Relaxed point defects in TaNi6Al (P63/mmc)

Each is one defect in a periodic cell, named by the atoms that it adds and removes. Nearby atoms may have rearranged, and its site needn't be the most stable one. Unless it was free, the lattice is the bulk crystal's, which may come from another functional.

One interstitial O atom (Al8Ni48OTa8, net moment 1.7 μB), relaxed in r2SCAN with the lattice free:
65
Lattice="5.1098 0 8.2208 5.1098 0 -8.2208 -5.1098 8.8503 0" pbc="T T T"
Ta 5.112 -0.001 -8.214
O 5.112 0.001 -6.173
Ni 3.503 0.928 -6.173
Ni 2.51 2.96 -6.173
Ni 1.266 5.117 -6.173
Ni 0.002 6.994 -6.173
Ta 5.112 -0.001 -4.132
Ni 3.837 2.229 -4.107
Ta 2.563 4.428 -4.097
Ni 1.294 6.631 -4.112
Al 2.557 1.475 -2.063
Ni 5.112 1.528 -2.07
Al 7.666 1.475 -2.063
Ni 1.221 3.656 -2.072
Ni 3.893 3.656 -2.053
Ni 6.331 3.656 -2.053
Al 0.002 5.9 -2.07
Al 5.112 5.9 -2.055
Ni 2.557 5.971 -2.063
Ni -1.323 8.083 -2.079
Ni 1.327 8.083 -2.079
Ni 3.787 8.083 -2.046
Ni -1.273 2.229 -0.019
Ni 1.276 2.229 -0.019
Ni 3.834 2.211 -0.01
Ni 6.389 2.211 -0.01
Ni 0.002 4.433 -0.019
Ta 2.551 4.428 -0.028
Ni 5.112 4.427 -0.004
Ni -3.815 6.631 -0.013
Ni -1.268 6.634 -0.018
Ni 1.271 6.634 -0.018
Ni 3.819 6.631 -0.013
Ni -2.539 8.84 -0.019
Ta 0.002 8.843 -0.03
Ni 2.543 8.84 -0.019
Ni 3.867 0.773 2.048
Ni 6.356 0.773 2.048
Ni 1.61 0.928 2.048
Al 5.112 2.95 2.048
Al 0.002 3.009 2.048
Ni 2.603 2.96 2.048
Ni 3.847 5.117 2.048
Ni -1.218 5.195 2.048
Ni 1.222 5.195 2.048
Al -2.501 7.347 2.048
Ni 0.002 7.308 2.048
Al 2.505 7.347 2.048
Ni 1.276 2.229 4.114
Ni 3.834 2.211 4.105
Ni 6.389 2.211 4.105
Ni 0.002 4.433 4.114
Ta 2.551 4.428 4.123
Ni 5.112 4.427 4.1
Ni -1.268 6.634 4.113
Ni 1.271 6.634 4.113
Ni 3.819 6.631 4.109
Ni -2.539 8.84 4.114
Ta 0.002 8.843 4.126
Ni 2.543 8.84 4.114
Ni 3.893 3.656 6.149
Ni 5.112 1.528 6.165
Ni 2.557 5.971 6.158
Ni 1.327 8.083 6.175
Ta 2.563 4.428 8.193
